Relaxed structures from a DFT study of atomic Cu adsorbed on Cu(111)

They can include metastable forms and reference structures, such as a clean host or a free molecule. Learned potentials proposed many of the starting structures, and made any amorphous part.

A slab (Cu65), relaxed in rev-vdW-DF2 with the first 32 atoms held:
65
Lattice="10.2041 0 0 -5.102 8.837 0 0 0 22.5" pbc="T T F"
Cu 1.276 0.736 6
Cu 3.826 0.736 6
Cu 6.378 0.736 6
Cu 8.929 0.736 6
Cu 0 2.946 6
Cu 2.551 2.946 6
Cu 5.102 2.946 6
Cu 7.653 2.946 6
Cu -1.276 5.155 6
Cu 1.275 5.155 6
Cu 3.826 5.155 6
Cu 6.378 5.155 6
Cu -2.551 7.364 6
Cu 0 7.364 6
Cu 2.551 7.364 6
Cu 5.102 7.364 6
Cu 0 0 8.083
Cu 2.551 0 8.083
Cu 5.102 0 8.083
Cu 7.653 0 8.083
Cu -1.276 2.209 8.083
Cu 1.275 2.209 8.083
Cu 3.826 2.209 8.083
Cu 6.378 2.209 8.083
Cu -2.551 4.418 8.083
Cu 0 4.418 8.083
Cu 2.551 4.418 8.083
Cu 5.102 4.418 8.083
Cu -3.827 6.628 8.083
Cu -1.276 6.628 8.083
Cu 1.276 6.628 8.083
Cu 3.826 6.628 8.083
Cu 2.523 1.49 10.142
Cu 6.348 3.7 10.147
Cu -3.854 8.117 10.142
Cu -1.305 8.118 10.142
Cu -0.023 1.487 10.155
Cu 5.068 1.489 10.155
Cu 7.624 1.49 10.151
Cu -1.305 3.699 10.151
Cu 1.25 3.696 10.161
Cu 3.795 3.697 10.159
Cu -2.582 5.913 10.155
Cu -0.03 5.912 10.162
Cu 2.523 5.908 10.156
Cu 5.074 5.911 10.159
Cu 1.243 8.117 10.162
Cu 3.802 8.116 10.161
Cu 1.219 0.77 12.214
Cu 3.818 0.774 12.21
Cu 6.35 0.759 12.215
Cu 8.888 0.757 12.215
Cu -0.038 2.971 12.215
Cu 2.519 2.96 12.235
Cu 5.073 2.974 12.216
Cu 7.617 2.967 12.215
Cu -1.309 5.168 12.215
Cu 1.244 5.175 12.22
Cu 3.792 5.175 12.224
Cu 6.339 5.166 12.216
Cu -2.587 7.353 12.21
Cu -0.042 7.388 12.238
Cu 2.518 7.382 12.219
Cu 5.074 7.385 12.235
Cu 2.527 0.014 14.063

A slab (Cu65), relaxed in rev-vdW-DF2 with the first 32 atoms held:
65
Lattice="10.2041 0 0 -5.102 8.837 0 0 0 22.5" pbc="T T F"
Cu 1.276 0.736 6
Cu 3.826 0.736 6
Cu 6.378 0.736 6
Cu 8.929 0.736 6
Cu 0 2.946 6
Cu 2.551 2.946 6
Cu 5.102 2.946 6
Cu 7.653 2.946 6
Cu -1.276 5.155 6
Cu 1.275 5.155 6
Cu 3.826 5.155 6
Cu 6.378 5.155 6
Cu -2.551 7.364 6
Cu 0 7.364 6
Cu 2.551 7.364 6
Cu 5.102 7.364 6
Cu 0 0 8.083
Cu 2.551 0 8.083
Cu 5.102 0 8.083
Cu 7.653 0 8.083
Cu -1.276 2.209 8.083
Cu 1.275 2.209 8.083
Cu 3.826 2.209 8.083
Cu 6.378 2.209 8.083
Cu -2.551 4.418 8.083
Cu 0 4.418 8.083
Cu 2.551 4.418 8.083
Cu 5.102 4.418 8.083
Cu -3.827 6.628 8.083
Cu -1.276 6.628 8.083
Cu 1.276 6.628 8.083
Cu 3.826 6.628 8.083
Cu 6.349 3.699 10.148
Cu -1.305 8.117 10.13
Cu -0.027 1.488 10.161
Cu 2.523 1.486 10.153
Cu 5.071 1.487 10.153
Cu 7.619 1.489 10.159
Cu -1.307 3.703 10.159
Cu 1.244 3.699 10.152
Cu 3.798 3.698 10.153
Cu -2.579 5.912 10.154
Cu -0.034 5.911 10.156
Cu 2.52 5.909 10.155
Cu 5.074 5.908 10.153
Cu -3.851 8.118 10.154
Cu 1.242 8.121 10.155
Cu 3.796 8.12 10.152
Cu 1.247 0.753 12.238
Cu 3.795 0.786 12.209
Cu 6.339 0.756 12.236
Cu 8.894 0.757 12.217
Cu -0.035 2.966 12.217
Cu 2.515 2.971 12.211
Cu 5.072 2.973 12.214
Cu 7.617 2.967 12.219
Cu -1.312 5.178 12.236
Cu 1.244 5.17 12.213
Cu 3.793 5.175 12.218
Cu 6.339 5.168 12.215
Cu -2.609 7.368 12.211
Cu -0.014 7.372 12.212
Cu 2.523 7.384 12.213
Cu 5.063 7.383 12.212
Cu -1.316 8.129 14.068

A slab (Cu65), relaxed in rev-vdW-DF2 with the first 32 atoms held:
65
Lattice="10.2041 0 0 -5.102 8.837 0 0 0 22.5" pbc="T T F"
Cu 1.276 0.736 6
Cu 3.826 0.736 6
Cu 6.378 0.736 6
Cu 8.929 0.736 6
Cu 0 2.946 6
Cu 2.551 2.946 6
Cu 5.102 2.946 6
Cu 7.653 2.946 6
Cu -1.276 5.155 6
Cu 1.275 5.155 6
Cu 3.826 5.155 6
Cu 6.378 5.155 6
Cu -2.551 7.364 6
Cu 0 7.364 6
Cu 2.551 7.364 6
Cu 5.102 7.364 6
Cu 0 0 8.083
Cu 2.551 0 8.083
Cu 5.102 0 8.083
Cu 7.653 0 8.083
Cu -1.276 2.209 8.083
Cu 1.275 2.209 8.083
Cu 3.826 2.209 8.083
Cu 6.378 2.209 8.083
Cu -2.551 4.418 8.083
Cu 0 4.418 8.083
Cu 2.551 4.418 8.083
Cu 5.102 4.418 8.083
Cu -3.827 6.628 8.083
Cu -1.276 6.628 8.083
Cu 1.276 6.628 8.083
Cu 3.826 6.628 8.083
Cu 1.248 3.698 10.148
Cu 3.798 8.117 10.13
Cu -0.03 1.486 10.153
Cu 2.518 1.489 10.159
Cu 5.076 1.488 10.161
Cu 7.626 1.485 10.154
Cu -1.304 3.697 10.154
Cu 3.796 3.702 10.158
Cu 6.347 3.698 10.152
Cu -2.581 5.908 10.155
Cu -0.027 5.908 10.154
Cu 2.524 5.911 10.154
Cu 5.068 5.91 10.155
Cu -3.86 8.12 10.155
Cu -1.305 8.119 10.152
Cu 1.251 8.118 10.154
Cu 1.238 0.755 12.236
Cu 3.792 0.756 12.217
Cu 6.35 0.752 12.238
Cu 8.898 0.785 12.21
Cu -0.029 2.973 12.214
Cu 2.516 2.966 12.219
Cu 5.068 2.965 12.217
Cu 7.618 2.971 12.211
Cu -1.308 5.174 12.217
Cu 1.238 5.167 12.214
Cu 3.791 5.177 12.236
Cu 6.347 5.169 12.213
Cu -2.579 7.383 12.213
Cu -0.039 7.382 12.211
Cu 2.494 7.367 12.211
Cu 5.089 7.371 12.212
Cu 3.786 8.126 14.067
